Relaxed surfaces of PdNi3Au2 (C2/m)

Miller indices refer to the conventional cell with roughly a = 4.7 Å, b = 8.2 Å, c = 8.8 Å, beta = 100.2°. A slab's termination, or an adsorbate's site, needn't be the most stable one. Unless it was free, the lattice is the bulk crystal's, which may come from another functional.

A (001) slab (8 Au, 12 Ni and 4 Pd atoms, net moment 10.9 μB), relaxed in r2SCAN:
24
Lattice="4.6922 0 0 2.3501 4.0613 0 0 0 29.4702" pbc="T T F"
Au 2.771 0.597 7.138
Au 5.138 1.962 7.138
Ni 2.812 3.261 7.317
Pd 4.399 0.509 9.386
Ni 1.992 1.932 9.38
Ni 4.372 3.304 9.38
Ni 1.299 0.536 11.357
Pd 3.517 2.038 11.383
Ni 5.927 3.205 11.357
Au 2.858 0.478 13.541
Au 5.197 1.827 13.541
Ni 2.821 3.244 13.601
Ni 4.406 0.496 15.869
Au 2.03 1.913 15.929
Au 4.37 3.262 15.929
Ni 1.3 0.536 18.113
Pd 3.71 1.702 18.088
Ni 5.928 3.204 18.113
Ni 2.855 0.436 20.09
Ni 5.235 1.809 20.09
Pd 2.828 3.232 20.084
Ni 4.416 0.48 22.153
Au 2.089 1.779 22.332
Au 4.456 3.144 22.332
